Relaxed structures from a DFT study of these cases:
- a 2-atom Mo cluster on α-cristobalite SiO2(101) with 4.9 Si-CH3 per nm²
- a single Mo adatom on α-cristobalite SiO2(101) with 4.9 Si-CH3 per nm²
- a 3-atom Mo cluster on α-cristobalite SiO2(101) with 4.9 Si-CH3 per nm²
- a 4-atom Mo cluster on α-cristobalite SiO2(101) with 4.9 Si-CH3 per nm²
- a 5-atom Mo cluster on α-cristobalite SiO2(101) with 4.9 Si-CH3 per nm²
- a 6-atom Mo cluster on α-cristobalite SiO2(101) with 4.9 Si-CH3 per nm²

They can include metastable forms and reference structures, such as a clean host or a free molecule. Learned potentials proposed many of the starting structures, and made any amorphous part.

A slab (C8H32Mo4O56Si32), relaxed in r2SCAN+rVV10 with the first 40 atoms held:
132
Lattice="12.8567 0 0 -2.0524 12.6918 0 0 0 27.8" pbc="T T F"
H 7.08 2.814 2
H 3.353 5.987 2
H -0.375 9.16 2
H 8.755 12.333 2
H 1.73 0.184 2.474
H 10.859 3.357 2.474
H 7.132 6.53 2.474
H 3.405 9.703 2.474
O 5.86 1.102 3.332
O 2.133 4.275 3.332
O 11.262 7.448 3.332
O 7.535 10.621 3.332
Si 6.589 2.542 3.355
Si 2.862 5.715 3.355
Si -0.866 8.888 3.355
Si 8.264 12.061 3.355
Si 2.254 0.294 3.843
O 9.266 0.518 3.774
Si 11.383 3.467 3.843
O 5.539 3.691 3.774
Si 7.656 6.64 3.843
O 1.812 6.864 3.774
Si 3.929 9.813 3.843
O 10.942 10.037 3.774
O 0 2.816 3.898
O 9.129 5.989 3.898
O 5.402 9.162 3.898
O 1.675 12.335 3.898
Si 5.232 0.017 4.345
O 2.383 1.84 4.29
Si 1.505 3.19 4.345
O 11.512 5.013 4.29
Si 10.634 6.363 4.345
O 7.785 8.186 4.29
Si 6.907 9.536 4.345
O 4.058 11.359 4.29
O 7.806 2.577 4.414
O 4.078 5.75 4.414
O 0.351 8.923 4.414
O 9.48 12.096 4.414
Si 5.374 4.893 4.842
Si 1.649 8.065 4.844
Si 10.777 11.24 4.84
Si 9.101 1.715 4.856
O 10.406 2.67 4.867
O 6.68 5.846 4.864
O 2.953 9.021 4.865
O -0.771 12.188 4.865
O 5.253 0.632 5.836
O 1.571 3.87 5.813
O 10.678 6.969 5.844
O 6.949 10.175 5.827
O 5.165 4.295 6.324
O 1.441 7.479 6.33
O 10.562 10.654 6.328
O 8.907 1.125 6.357
O 0.358 2.088 7.22
Si 1.053 3.544 7.304
Si 10.173 6.685 7.349
O 5.649 8.445 7.308
Si 6.409 9.862 7.309
Si 4.771 0.386 7.352
O 9.415 5.264 7.392
O 2.015 11.634 7.474
O 11.087 0.671 7.798
Si 9.6 1.274 7.815
O 3.738 1.535 7.794
O 7.283 3.773 7.817
Si 5.821 4.455 7.79
O -0.017 4.652 7.794
O 3.557 6.941 7.828
Si 2.089 7.612 7.804
O 9.153 7.862 7.783
O -0.159 10.137 7.795
Si -1.616 10.826 7.781
O 5.378 11.025 7.753
O 5.983 6.009 8.209
O -1.451 12.366 8.226
O 6.065 0.493 8.331
Si 12.589 1.049 8.305
O 9.663 2.81 8.287
Si 5.05 7.334 8.331
O 2.227 9.158 8.265
O 2.265 3.589 8.376
Si 8.757 4.157 8.383
O 11.393 6.728 8.406
O 7.634 9.87 8.36
Si 1.313 10.498 8.399
O 1.139 6.827 8.841
Si 8.96 9.074 8.833
O 10.257 10.077 8.847
Si 5.222 12.232 8.814
O 8.687 0.401 8.885
Si 3.562 2.744 8.869
O 4.862 3.715 8.852
Si -0.165 5.864 8.871
C -0.161 1.829 9.969
H 0.664 2.539 10.033
C 8.661 4.734 10.131
C 5.016 7.942 10.072
H 11.762 2.366 10.159
H 4.192 8.647 10.202
C 1.132 11.023 10.158
H 7.787 5.375 10.268
H 0.243 11.649 10.27
H 9.543 5.298 10.437
H 5.936 8.452 10.362
H 3.999 10.982 10.502
H 1.981 11.593 10.536
C 4.884 11.623 10.523
C 3.374 2.114 10.586
C -0.372 5.292 10.607
H 8.091 7.685 10.638
C 8.831 8.488 10.583
H 2.599 1.352 10.674
H 11.67 4.577 10.72
H -0.033 1.072 10.755
H 8.561 3.873 10.798
H 4.855 7.112 10.763
H 0.994 10.152 10.803
H 4.32 1.675 10.913
H 9.789 8.071 10.909
H 5.682 10.984 10.948
H 0.543 4.818 10.967
Mo 7.516 12.413 11.005
Mo 9.238 11.044 11.078
H 4.681 12.441 11.222
H 3.133 2.924 11.278
H -0.578 6.149 11.254
H 8.456 9.17 11.407
Mo 10.782 1.009 12.38
Mo 9.469 11.829 13.177

A slab (C8H32Mo4O56Si32), relaxed in PBEsol with the first 40 atoms held:
132
Lattice="12.8567 0 0 -2.0524 12.6918 0 0 0 27.8" pbc="T T F"
H 7.08 2.814 2
H 3.353 5.987 2
H -0.375 9.16 2
H 8.755 12.333 2
H 1.73 0.184 2.474
H 10.859 3.357 2.474
H 7.132 6.53 2.474
H 3.405 9.703 2.474
O 5.86 1.102 3.332
O 2.133 4.275 3.332
O 11.262 7.448 3.332
O 7.535 10.621 3.332
Si 6.589 2.542 3.355
Si 2.862 5.715 3.355
Si -0.866 8.888 3.355
Si 8.264 12.061 3.355
Si 2.254 0.294 3.843
O 9.266 0.518 3.774
Si 11.383 3.467 3.843
O 5.539 3.691 3.774
Si 7.656 6.64 3.843
O 1.812 6.864 3.774
Si 3.929 9.813 3.843
O 10.942 10.037 3.774
O 0 2.816 3.898
O 9.129 5.989 3.898
O 5.402 9.162 3.898
O 1.675 12.335 3.898
Si 5.232 0.017 4.345
O 2.383 1.84 4.29
Si 1.505 3.19 4.345
O 11.512 5.013 4.29
Si 10.634 6.363 4.345
O 7.785 8.186 4.29
Si 6.907 9.536 4.345
O 4.058 11.359 4.29
O 7.806 2.577 4.414
O 4.078 5.75 4.414
O 0.351 8.923 4.414
O 9.48 12.096 4.414
Si 9.106 1.72 4.854
O 10.415 2.674 4.881
Si 5.378 4.891 4.853
O 6.686 5.848 4.882
Si 1.652 8.064 4.855
O 2.959 9.02 4.882
Si 10.781 11.24 4.85
O -0.768 12.194 4.881
O 5.27 0.637 5.849
O 1.564 3.783 5.855
O 10.674 6.971 5.855
O 6.943 10.142 5.858
O 8.889 1.134 6.345
O 5.158 4.298 6.343
O 10.563 10.649 6.338
O 1.454 7.467 6.353
Si 4.726 0.411 7.36
Si 1.035 3.618 7.376
O 9.357 5.325 7.426
Si 10.131 6.745 7.367
O 5.616 8.481 7.402
Si 6.4 9.902 7.367
O 1.861 11.704 7.405
O 0.191 2.244 7.507
O 0.102 4.903 7.701
Si 9.536 1.301 7.824
O 3.717 1.608 7.772
Si 5.82 4.457 7.815
Si 2.088 7.692 7.827
O 9.12 7.947 7.764
Si -1.66 10.852 7.816
O 5.371 11.082 7.781
O 11.001 0.61 7.863
O 7.279 3.762 7.851
O 3.523 6.952 7.943
O -0.208 10.125 7.884
O 5.988 6.02 8.234
O 2.275 9.269 8.174
O -1.46 12.418 8.205
O 9.71 2.857 8.262
O 5.936 0.427 8.444
Si 12.477 1.027 8.426
Si 8.758 4.175 8.411
Si 5.045 7.333 8.396
Si 1.28 10.554 8.394
O 2.246 3.644 8.458
O 11.326 6.787 8.467
O 7.589 9.922 8.472
O 8.559 0.561 8.883
Si 3.553 2.773 8.904
O 4.861 3.744 8.903
Si -0.186 5.973 8.896
O 1.034 7.106 8.945
Si 8.947 9.113 8.896
O 10.201 10.154 8.881
Si 5.206 12.27 8.892
H 4.431 8.84 10.122
H 0.326 11.819 10.142
C 12.387 1.456 10.219
C 8.662 4.706 10.176
C 5.032 7.891 10.169
C 1.195 11.133 10.151
H 7.849 5.438 10.3
H 11.579 2.184 10.389
H 2.082 11.73 10.412
C -0.313 5.173 10.539
H 9.595 5.168 10.531
H 0.464 1.894 10.6
C 3.371 2.134 10.622
H 11.683 4.49 10.593
H 6.03 8.084 10.591
C 8.844 8.464 10.618
C 5.022 11.647 10.618
H 2.548 1.412 10.722
H 0.605 4.592 10.729
H 4.506 7.056 10.736
H 8.143 7.623 10.721
H 4.16 10.963 10.743
H 12.161 0.553 10.808
H 8.436 3.841 10.819
H 4.301 1.636 10.937
H 9.845 8.115 10.925
Mo 1.376 8.704 10.869
H 5.934 11.108 10.919
H 0.956 10.562 11.161
H 3.187 2.971 11.314
H -0.382 5.936 11.338
H 8.542 9.262 11.313
H 4.888 12.491 11.314
Mo 3.305 8.35 11.861
Mo 0.545 8.373 12.953
Mo 2.148 6.941 13.167

A slab (C8H32Mo4O56Si32), relaxed in rev-vdW-DF2 with the first 40 atoms held:
132
Lattice="12.8567 0 0 -2.0524 12.6918 0 0 0 27.8" pbc="T T F"
H 7.08 2.814 2
H 3.353 5.987 2
H -0.375 9.16 2
H 8.755 12.333 2
H 1.73 0.184 2.474
H 10.859 3.357 2.474
H 7.132 6.53 2.474
H 3.405 9.703 2.474
O 5.86 1.102 3.332
O 2.133 4.275 3.332
O 11.262 7.448 3.332
O 7.535 10.621 3.332
Si 6.589 2.542 3.355
Si 2.862 5.715 3.355
Si -0.866 8.888 3.355
Si 8.264 12.061 3.355
Si 2.254 0.294 3.843
O 9.266 0.518 3.774
Si 11.383 3.467 3.843
O 5.539 3.691 3.774
Si 7.656 6.64 3.843
O 1.812 6.864 3.774
Si 3.929 9.813 3.843
O 10.942 10.037 3.774
O 0 2.816 3.898
O 9.129 5.989 3.898
O 5.402 9.162 3.898
O 1.675 12.335 3.898
Si 5.232 0.017 4.345
O 2.383 1.84 4.29
Si 1.505 3.19 4.345
O 11.512 5.013 4.29
Si 10.634 6.363 4.345
O 7.785 8.186 4.29
Si 6.907 9.536 4.345
O 4.058 11.359 4.29
O 7.806 2.577 4.414
O 4.078 5.75 4.414
O 0.351 8.923 4.414
O 9.48 12.096 4.414
Si 9.104 1.717 4.859
O 10.417 2.673 4.891
Si 5.376 4.888 4.858
O 6.687 5.847 4.892
Si 1.65 8.061 4.863
O 2.961 9.019 4.892
Si 10.779 11.236 4.856
O -0.767 12.194 4.891
O 5.269 0.655 5.848
O 1.571 3.791 5.855
O 10.672 6.987 5.853
O 6.947 10.152 5.859
O 8.876 1.113 6.345
O 5.146 4.271 6.341
O 10.555 10.621 6.336
O 1.447 7.46 6.362
Si 4.72 0.412 7.357
Si 1.027 3.615 7.372
O 9.362 5.313 7.408
Si 10.116 6.749 7.361
O 5.614 8.473 7.389
Si 6.391 9.903 7.366
O 1.883 11.68 7.375
O 0.201 2.224 7.501
O 0.064 4.885 7.683
O 11.012 0.574 7.832
Si 9.548 1.276 7.816
O 3.685 1.586 7.791
O 7.29 3.725 7.827
Si 5.829 4.428 7.807
Si 2.088 7.662 7.84
O 9.086 7.939 7.762
Si -1.649 10.82 7.81
O 5.35 11.08 7.777
O 3.528 6.921 7.94
O -0.193 10.09 7.868
O 9.739 2.838 8.241
O 6.01 5.999 8.206
O 2.286 9.238 8.214
O -1.436 12.392 8.182
Si 12.487 0.994 8.41
Si 8.77 4.151 8.39
Si 5.059 7.309 8.38
Si 1.296 10.539 8.375
O 5.929 0.436 8.45
O 2.237 3.658 8.461
O 11.312 6.801 8.467
O 7.578 9.931 8.483
O 8.569 0.549 8.887
Si 3.538 2.772 8.915
O 4.867 3.724 8.904
Si -0.212 5.955 8.887
Si 8.935 9.108 8.902
O 10.208 10.134 8.886
Si 5.2 12.27 8.896
O 1.034 7.058 8.952
C 1.198 11.184 10.116
H 0.337 11.872 10.102
C 12.367 1.384 10.218
C 8.66 4.668 10.166
C 5.069 7.841 10.166
H 4.459 8.775 10.188
H 7.832 5.379 10.303
H 11.516 2.052 10.412
H 11.737 4.287 10.425
H 2.091 11.771 10.371
C -0.388 5.103 10.508
H 9.582 5.141 10.532
H 0.412 1.864 10.62
C 3.354 2.159 10.649
H 6.07 8.041 10.572
C 8.843 8.448 10.626
C 5.026 11.638 10.625
H 4.585 6.993 10.731
H 8.158 7.596 10.724
H 12.194 0.449 10.777
H 2.544 1.427 10.761
H 8.453 3.788 10.794
H 0.58 4.672 10.807
H 4.169 10.956 10.754
H 9.848 8.116 10.934
H 5.941 11.098 10.915
H 4.29 1.687 10.982
Mo 1.351 8.595 10.984
H 0.988 10.584 11.07
H 3.149 3.009 11.319
H -0.692 5.797 11.305
H 8.524 9.235 11.326
H 4.897 12.477 11.325
Mo 3.283 8.224 11.961
Mo 0.499 8.237 13.065
Mo 2.108 6.785 13.249

A slab (C8H32Mo4O56Si32), relaxed in PBEsol with the first 40 atoms held:
132
Lattice="12.8567 0 0 -2.0524 12.6918 0 0 0 27.8" pbc="T T F"
H 7.08 2.814 2
H 3.353 5.987 2
H -0.375 9.16 2
H 8.755 12.333 2
H 1.73 0.184 2.474
H 10.859 3.357 2.474
H 7.132 6.53 2.474
H 3.405 9.703 2.474
O 5.86 1.102 3.332
O 2.133 4.275 3.332
O 11.262 7.448 3.332
O 7.535 10.621 3.332
Si 6.589 2.542 3.355
Si 2.862 5.715 3.355
Si -0.866 8.888 3.355
Si 8.264 12.061 3.355
Si 2.254 0.294 3.843
O 9.266 0.518 3.774
Si 11.383 3.467 3.843
O 5.539 3.691 3.774
Si 7.656 6.64 3.843
O 1.812 6.864 3.774
Si 3.929 9.813 3.843
O 10.942 10.037 3.774
O 0 2.816 3.898
O 9.129 5.989 3.898
O 5.402 9.162 3.898
O 1.675 12.335 3.898
Si 5.232 0.017 4.345
O 2.383 1.84 4.29
Si 1.505 3.19 4.345
O 11.512 5.013 4.29
Si 10.634 6.363 4.345
O 7.785 8.186 4.29
Si 6.907 9.536 4.345
O 4.058 11.359 4.29
O 7.806 2.577 4.414
O 4.078 5.75 4.414
O 0.351 8.923 4.414
O 9.48 12.096 4.414
Si 9.102 1.717 4.86
O 10.413 2.671 4.884
Si 5.377 4.892 4.857
O 6.687 5.847 4.881
Si 1.652 8.064 4.856
O 2.959 9.022 4.882
Si 10.78 11.241 4.859
O -0.763 12.187 4.884
O 1.571 3.88 5.818
O 6.977 10.155 5.843
O 5.257 0.612 5.858
O 10.688 6.948 5.855
O 5.162 4.301 6.349
O 1.431 7.481 6.348
O 8.87 1.136 6.364
O 10.57 10.696 6.382
O 0.454 2.052 7.252
Si 1.083 3.545 7.327
Si 6.431 9.877 7.339
Si 4.806 0.392 7.397
Si 10.186 6.75 7.381
O 5.643 8.472 7.373
O 9.354 5.369 7.519
O 2.04 11.641 7.562
O 11.116 0.745 7.683
O 9.245 8.018 7.734
O 5.416 11.082 7.729
Si 9.619 1.326 7.793
O 3.77 1.551 7.833
O 7.291 3.773 7.838
Si 5.83 4.47 7.819
O -0.02 4.625 7.836
O 3.569 6.932 7.829
Si 2.096 7.604 7.824
Si -1.621 10.848 7.847
O -0.157 10.173 7.875
O 6.008 6.027 8.245
O 9.701 2.866 8.263
O 2.232 9.15 8.308
O 6.106 0.52 8.381
Si 12.562 1.11 8.36
O 2.305 3.635 8.393
O 11.427 6.76 8.423
Si 5.046 7.34 8.384
O 7.625 9.902 8.434
O -1.503 12.376 8.409
Si 8.747 4.181 8.452
Si 1.334 10.5 8.485
Si 5.284 12.257 8.838
O 8.753 0.449 8.913
Si 3.583 2.763 8.914
O 4.89 3.735 8.913
Si -0.157 5.858 8.908
O 1.169 6.802 8.877
Si 8.942 9.081 8.935
O 10.252 10.127 8.977
C -0.233 1.995 9.978
H 0.589 2.731 9.984
H 11.668 2.518 10.132
C 4.972 7.889 10.143
C 8.641 4.583 10.249
H 4.2 8.663 10.266
C 1.192 10.97 10.262
H 8.05 7.362 10.421
H 0.396 11.72 10.409
H 7.733 5.162 10.473
C 8.748 8.207 10.54
H 5.931 8.295 10.5
H 4.141 10.941 10.549
C 5.036 11.587 10.54
C 3.346 2.149 10.634
H 9.508 5.159 10.605
Mo 9.884 11.69 10.609
H 2.51 1.439 10.719
C -0.384 5.345 10.663
H 2.124 11.385 10.676
H 8.601 3.64 10.822
H 11.628 4.657 10.808
H 4.701 7.037 10.786
Mo 7.778 12.292 10.831
H -0.103 1.329 10.864
H 9.725 7.807 10.856
H 0.912 10.089 10.861
H 5.868 10.927 10.892
H 4.263 1.643 10.975
H 0.522 4.853 11.046
H 3.153 2.987 11.321
H -0.56 6.245 11.274
H 8.397 8.892 11.326
H 4.903 12.38 11.294
Mo 10.529 0.585 12.723
Mo 9.812 11.583 12.856

A slab (C8H32Mo4O56Si32), relaxed in rev-vdW-DF2 with the first 40 atoms held:
132
Lattice="12.8567 0 0 -2.0524 12.6918 0 0 0 27.8" pbc="T T F"
H 7.08 2.814 2
H 3.353 5.987 2
H -0.375 9.16 2
H 8.755 12.333 2
H 1.73 0.184 2.474
H 10.859 3.357 2.474
H 7.132 6.53 2.474
H 3.405 9.703 2.474
O 5.86 1.102 3.332
O 2.133 4.275 3.332
O 11.262 7.448 3.332
O 7.535 10.621 3.332
Si 6.589 2.542 3.355
Si 2.862 5.715 3.355
Si -0.866 8.888 3.355
Si 8.264 12.061 3.355
Si 2.254 0.294 3.843
O 9.266 0.518 3.774
Si 11.383 3.467 3.843
O 5.539 3.691 3.774
Si 7.656 6.64 3.843
O 1.812 6.864 3.774
Si 3.929 9.813 3.843
O 10.942 10.037 3.774
O 0 2.816 3.898
O 9.129 5.989 3.898
O 5.402 9.162 3.898
O 1.675 12.335 3.898
Si 5.232 0.017 4.345
O 2.383 1.84 4.29
Si 1.505 3.19 4.345
O 11.512 5.013 4.29
Si 10.634 6.363 4.345
O 7.785 8.186 4.29
Si 6.907 9.536 4.345
O 4.058 11.359 4.29
O 7.806 2.577 4.414
O 4.078 5.75 4.414
O 0.351 8.923 4.414
O 9.48 12.096 4.414
Si 9.1 1.713 4.868
O 10.414 2.67 4.894
Si 5.374 4.889 4.862
O 6.688 5.846 4.891
Si 1.649 8.061 4.861
O 2.96 9.021 4.892
Si 10.778 11.237 4.866
O -0.761 12.186 4.894
O 1.57 3.897 5.815
O 6.978 10.166 5.843
O 5.259 0.63 5.854
O 10.695 6.957 5.855
O 5.15 4.28 6.348
O 8.869 1.113 6.369
O 1.42 7.463 6.351
O 10.554 10.679 6.384
O 0.43 2.068 7.234
Si 1.066 3.565 7.321
Si 6.419 9.889 7.337
Si 4.784 0.402 7.387
Si 10.174 6.754 7.376
O 5.641 8.472 7.369
O 9.359 5.359 7.513
O 2.021 11.642 7.531
O 11.112 0.695 7.718
O 9.209 8.015 7.711
O 5.391 11.091 7.719
Si 9.616 1.298 7.804
O 3.736 1.556 7.819
O 7.296 3.742 7.821
Si 5.835 4.449 7.814
O -0.044 4.644 7.832
O 3.572 6.906 7.815
Si 2.101 7.591 7.822
Si -1.622 10.829 7.848
O -0.161 10.136 7.862
O 6.028 6.014 8.224
Si 12.577 1.095 8.344
O 9.721 2.848 8.253
O 2.255 9.147 8.286
O 6.076 0.531 8.389
O 2.285 3.649 8.399
Si 8.753 4.159 8.439
O 11.407 6.786 8.436
Si 5.053 7.322 8.371
O 7.61 9.922 8.444
O -1.474 12.367 8.383
Si 1.334 10.488 8.461
Si 5.255 12.259 8.843
O 8.732 0.441 8.932
Si 3.565 2.767 8.912
O 4.886 3.729 8.916
Si -0.174 5.876 8.915
O 1.165 6.811 8.888
Si 8.926 9.076 8.924
O 10.245 10.117 8.982
C -0.221 1.98 9.971
H 0.581 2.734 9.97
H 11.674 2.483 10.14
C 4.96 7.851 10.143
C 8.621 4.543 10.245
C 1.176 10.964 10.243
H 4.167 8.6 10.277
H 8.051 7.318 10.368
H 0.369 11.701 10.379
H 7.703 5.107 10.465
C 8.726 8.174 10.52
H 5.903 8.274 10.515
H 4.097 10.883 10.493
C 4.968 11.554 10.53
C 3.336 2.132 10.633
H 9.474 5.121 10.625
H 2.522 1.399 10.709
C -0.399 5.354 10.675
H 2.093 11.393 10.666
Mo 9.889 11.654 10.707
H -0.058 1.32 10.848
H 8.581 3.593 10.803
H 11.63 4.65 10.819
H 4.708 6.98 10.768
H 9.705 7.787 10.845
H 0.904 10.079 10.839
H 5.808 10.921 10.897
Mo 7.784 12.284 10.915
H 4.266 1.649 10.971
H 0.517 4.884 11.06
H 3.117 2.957 11.327
H -0.597 6.25 11.284
H 8.341 8.823 11.315
H 4.78 12.329 11.288
Mo 10.537 0.571 12.828
Mo 9.809 11.544 12.968

A slab (C8H32Mo5O56Si32), relaxed in r2SCAN+rVV10 with the first 40 atoms held:
133
Lattice="12.8567 0 0 -2.0524 12.6918 0 0 0 27.8" pbc="T T F"
H 7.08 2.814 2
H 3.353 5.987 2
H -0.375 9.16 2
H 8.755 12.333 2
H 1.73 0.184 2.474
H 10.859 3.357 2.474
H 7.132 6.53 2.474
H 3.405 9.703 2.474
O 5.86 1.102 3.332
O 2.133 4.275 3.332
O 11.262 7.448 3.332
O 7.535 10.621 3.332
Si 6.589 2.542 3.355
Si 2.862 5.715 3.355
Si -0.866 8.888 3.355
Si 8.264 12.061 3.355
Si 2.254 0.294 3.843
O 9.266 0.518 3.774
Si 11.383 3.467 3.843
O 5.539 3.691 3.774
Si 7.656 6.64 3.843
O 1.812 6.864 3.774
Si 3.929 9.813 3.843
O 10.942 10.037 3.774
O 0 2.816 3.898
O 9.129 5.989 3.898
O 5.402 9.162 3.898
O 1.675 12.335 3.898
Si 5.232 0.017 4.345
O 2.383 1.84 4.29
Si 1.505 3.19 4.345
O 11.512 5.013 4.29
Si 10.634 6.363 4.345
O 7.785 8.186 4.29
Si 6.907 9.536 4.345
O 4.058 11.359 4.29
O 7.806 2.577 4.414
O 4.078 5.75 4.414
O 0.351 8.923 4.414
O 9.48 12.096 4.414
Si 9.102 1.72 4.843
Si 5.375 4.892 4.843
Si 1.648 8.065 4.842
Si 10.776 11.237 4.85
O 10.407 2.673 4.864
O 6.68 5.847 4.864
O 2.954 9.016 4.865
O -0.775 12.188 4.866
O 5.297 0.686 5.818
O 1.545 3.799 5.843
O 10.689 6.981 5.836
O 6.928 10.155 5.837
O 8.896 1.122 6.324
O 5.165 4.304 6.327
O 1.432 7.473 6.327
O 10.57 10.651 6.348
O 1.961 11.648 7.237
Si 4.745 0.395 7.304
Si 1.01 3.554 7.345
Si 10.135 6.715 7.323
Si 6.404 9.913 7.34
O 0.224 2.147 7.396
O 9.359 5.307 7.361
O 5.675 8.479 7.432
O 0.01 4.759 7.746
O 9.112 7.909 7.703
Si 9.534 1.292 7.797
O 3.695 1.533 7.757
O 7.267 3.778 7.846
Si 5.802 4.455 7.804
O 3.539 6.96 7.839
Si 2.084 7.656 7.792
O -0.142 10.174 7.822
Si -1.61 10.829 7.806
O 5.38 11.078 7.766
O 10.992 0.603 7.855
O 9.696 2.849 8.207
O 5.95 6.007 8.241
O 2.26 9.212 8.187
O -1.503 12.374 8.239
Si 1.366 10.566 8.288
O 5.938 0.412 8.4
Si 12.475 1.012 8.387
O 2.222 3.577 8.416
Si 8.76 4.17 8.356
O 11.334 6.75 8.408
Si 5.025 7.337 8.388
O 7.665 9.991 8.363
O 8.548 0.565 8.845
O 4.831 3.696 8.842
Si -0.187 5.932 8.848
Si 8.929 9.085 8.792
Si 3.533 2.721 8.861
O 1.094 6.944 8.863
O 10.291 10.015 8.875
Si 5.206 12.273 8.858
C 1.46 11.241 10.002
C 12.416 1.549 10.147
C 8.713 4.734 10.111
C 4.919 7.875 10.149
H 2.25 11.981 10.131
H 11.509 2.124 10.343
H 7.893 5.441 10.25
H 4.058 8.533 10.287
H 0.494 11.686 10.285
H 0.418 2.158 10.432
H 9.635 5.221 10.429
H 5.804 8.414 10.49
C 8.726 8.451 10.508
C 3.351 2.093 10.58
H 11.82 4.417 10.57
C -0.336 5.255 10.556
H 7.92 7.719 10.571
H 1.671 10.341 10.625
C 5.038 11.627 10.572
H 2.564 1.345 10.689
H 4.266 10.862 10.661
H 12.413 0.662 10.791
H 8.532 3.884 10.773
H 4.775 7.011 10.802
H 4.29 1.646 10.912
H 0.632 4.882 10.901
H 9.6 7.876 10.918
H 5.987 11.187 10.889
Mo 11.021 9.492 11.115
H 8.481 9.248 11.224
H 3.125 2.92 11.258
H -0.725 5.955 11.324
H 4.802 12.434 11.27
Mo -0.028 8.154 11.446
Mo 0.476 10.589 12.464
Mo -1.679 11.02 12.837
Mo -0.549 8.801 13.54

A slab (C8H32Mo5O56Si32), relaxed in r2SCAN+rVV10 with the first 40 atoms held:
133
Lattice="12.8567 0 0 -2.0524 12.6918 0 0 0 27.8" pbc="T T F"
H 7.08 2.814 2
H 3.353 5.987 2
H -0.375 9.16 2
H 8.755 12.333 2
H 1.73 0.184 2.474
H 10.859 3.357 2.474
H 7.132 6.53 2.474
H 3.405 9.703 2.474
O 5.86 1.102 3.332
O 2.133 4.275 3.332
O 11.262 7.448 3.332
O 7.535 10.621 3.332
Si 6.589 2.542 3.355
Si 2.862 5.715 3.355
Si -0.866 8.888 3.355
Si 8.264 12.061 3.355
Si 2.254 0.294 3.843
O 9.266 0.518 3.774
Si 11.383 3.467 3.843
O 5.539 3.691 3.774
Si 7.656 6.64 3.843
O 1.812 6.864 3.774
Si 3.929 9.813 3.843
O 10.942 10.037 3.774
O 0 2.816 3.898
O 9.129 5.989 3.898
O 5.402 9.162 3.898
O 1.675 12.335 3.898
Si 5.232 0.017 4.345
O 2.383 1.84 4.29
Si 1.505 3.19 4.345
O 11.512 5.013 4.29
Si 10.634 6.363 4.345
O 7.785 8.186 4.29
Si 6.907 9.536 4.345
O 4.058 11.359 4.29
O 7.806 2.577 4.414
O 4.078 5.75 4.414
O 0.351 8.923 4.414
O 9.48 12.096 4.414
Si 5.375 4.894 4.839
Si 1.648 8.066 4.842
Si 10.778 11.238 4.84
Si 9.102 1.718 4.854
O 10.409 2.668 4.866
O 6.679 5.847 4.863
O 2.953 9.02 4.864
O -0.774 12.191 4.865
O 5.254 0.638 5.837
O 1.562 3.836 5.829
O 10.669 6.999 5.832
O 6.971 10.136 5.839
O 5.16 4.288 6.314
O 1.435 7.477 6.326
O 10.556 10.643 6.319
O 8.912 1.141 6.361
Si 4.717 0.406 7.338
O 0.256 2.131 7.282
Si 1.006 3.564 7.317
O 9.341 5.329 7.331
Si 10.117 6.745 7.328
Si 6.419 9.922 7.334
O 5.601 8.539 7.432
O 1.937 11.665 7.429
O -0.037 4.716 7.749
O 5.429 11.162 7.651
Si 9.557 1.347 7.831
O 3.701 1.582 7.753
O 7.254 3.787 7.847
Si 5.799 4.481 7.783
O 3.532 6.955 7.846
Si 2.069 7.634 7.802
O 9.101 7.925 7.756
O -0.181 10.13 7.813
Si -1.647 10.805 7.785
O 11.012 0.663 7.915
O 9.674 2.896 8.237
O 5.971 6.045 8.161
O 2.228 9.188 8.234
O -1.481 12.366 8.185
Si 12.545 1.024 8.319
O 5.962 0.479 8.379
O 2.191 3.579 8.421
Si 8.735 4.227 8.358
O 11.328 6.753 8.401
Si 5.021 7.348 8.37
O 7.617 9.965 8.417
Si 1.294 10.513 8.377
O 4.804 3.775 8.837
Si -0.212 5.908 8.846
O 1.086 6.884 8.839
O 10.243 10.072 8.843
Si 5.182 12.272 8.792
O 8.562 0.574 8.911
Si 3.534 2.767 8.859
Si 8.936 9.112 8.86
C -0.181 1.68 10.048
C 8.676 4.84 10.089
C 1.179 11.039 10.141
H 0.692 2.312 10.207
H 11.762 2.283 10.213
C 4.963 7.804 10.157
H 7.761 5.414 10.251
H 9.525 5.474 10.346
H 4.269 10.631 10.317
H 0.347 11.735 10.268
H 4.083 8.416 10.366
C 4.943 11.484 10.442
H 5.843 8.356 10.489
H 2.083 11.528 10.506
C 3.415 2.111 10.573
C -0.406 5.269 10.56
H 8.021 7.642 10.622
C 8.728 8.47 10.571
H -0.098 0.789 10.718
H 2.687 1.308 10.679
H 11.62 4.566 10.655
H 8.673 3.982 10.773
H 4.884 6.898 10.763
H 0.981 10.173 10.777
H 4.393 1.721 10.871
H 0.508 4.764 10.88
H 5.87 11.058 10.87
H 9.683 8.127 10.974
Mo 9.104 0.466 11.17
H 8.351 9.271 11.221
H 4.501 12.156 11.184
H 3.154 2.904 11.277
H -0.588 6.094 11.253
Mo 11.119 1.173 12.028
Mo 8.76 11.697 12.55
Mo 8.733 1.906 12.906
Mo 9.378 0.045 13.979
